Relaxed structures: MnZn3Te4

In MnZn3Te4, every Mn atom was replaced by Mg, Fe, Co or Cu. Each began in the structure of MnZn3Te4, and the atoms and the lattice relaxed within its symmetry.

CoZn3Te4 (P-42m), spin-polarized, relaxed in r2SCAN:
{"group": "P-42m", "cell": {"a": 6.083, "c": 6.071}, "sites": [["Co", "1a", 0, 0, 0], ["Te", "4n", 0.2466, 0.2466, 0.7533], ["Zn", "1d", 0.5, 0.5, 0], ["Zn", "2f", 0, 0.5, 0.5]]}

CoZn3Te4 (P-42m), spin-polarized, relaxed in HSE06:
{"group": "P-42m", "cell": {"a": 6.134, "c": 6.13}, "sites": [["Co", "1a", 0, 0, 0], ["Te", "4n", 0.2486, 0.2486, 0.7514], ["Zn", "1d", 0.5, 0.5, 0], ["Zn", "2f", 0, 0.5, 0.5]]}

CoZn3Te4 (P-42m), spin-polarized, relaxed in HISS:
{"group": "P-42m", "cell": {"a": 6.109, "c": 6.105}, "sites": [["Co", "1a", 0, 0, 0], ["Te", "4n", 0.2497, 0.2497, 0.7503], ["Zn", "1d", 0.5, 0.5, 0], ["Zn", "2f", 0, 0.5, 0.5]]}

CuZn3Te4 (P-43m), relaxed in HSE06:
{"group": "P-43m", "cell": {"a": 6.072}, "sites": [["Cu", "1a", 0, 0, 0], ["Te", "4e", 0.245, 0.245, 0.245], ["Zn", "3c", 0, 0.5, 0.5]]}

CuZn3Te4 (P-43m), relaxed in HISS:
{"group": "P-43m", "cell": {"a": 6.04}, "sites": [["Cu", "1a", 0, 0, 0], ["Te", "4e", 0.2456, 0.2456, 0.2456], ["Zn", "3c", 0, 0.5, 0.5]]}

MgZn3Te4 (P-42m), held on the lattice of MnZn3Te4, relaxed in PBEsol:
{"group": "P-42m", "cell": {"a": 6.1, "c": 6.085}, "sites": [["Mg", "1a", 0, 0, 0], ["Te", "4n", 0.2577, 0.2577, 0.7423], ["Zn", "1d", 0.5, 0.5, 0], ["Zn", "2f", 0, 0.5, 0.5]]}

MgZn3Te4 (P-42m), held on the lattice of MnZn3Te4, relaxed in r2SCAN:
{"group": "P-42m", "cell": {"a": 6.17, "c": 6.163}, "sites": [["Mg", "1a", 0, 0, 0], ["Te", "4n", 0.257, 0.257, 0.743], ["Zn", "1d", 0.5, 0.5, 0], ["Zn", "2f", 0, 0.5, 0.5]]}

MgZn3Te4 (P-42m), held on the lattice of MnZn3Te4, relaxed in HSE06:
{"group": "P-42m", "cell": {"a": 6.209, "c": 6.203}, "sites": [["Mg", "1a", 0, 0, 0], ["Te", "4n", 0.2565, 0.2565, 0.7435], ["Zn", "1d", 0.5, 0.5, 0], ["Zn", "2f", 0, 0.5, 0.5]]}

MgZn3Te4 (started in P-42m), held on the lattice of MnZn3Te4, relaxed in HISS:
{"group": "P-43m", "cell": {"a": 6.182}, "sites": [["Mg", "1a", 0, 0, 0], ["Te", "4e", 0.2569, 0.2569, 0.2569], ["Zn", "3c", 0, 0.5, 0.5]]}
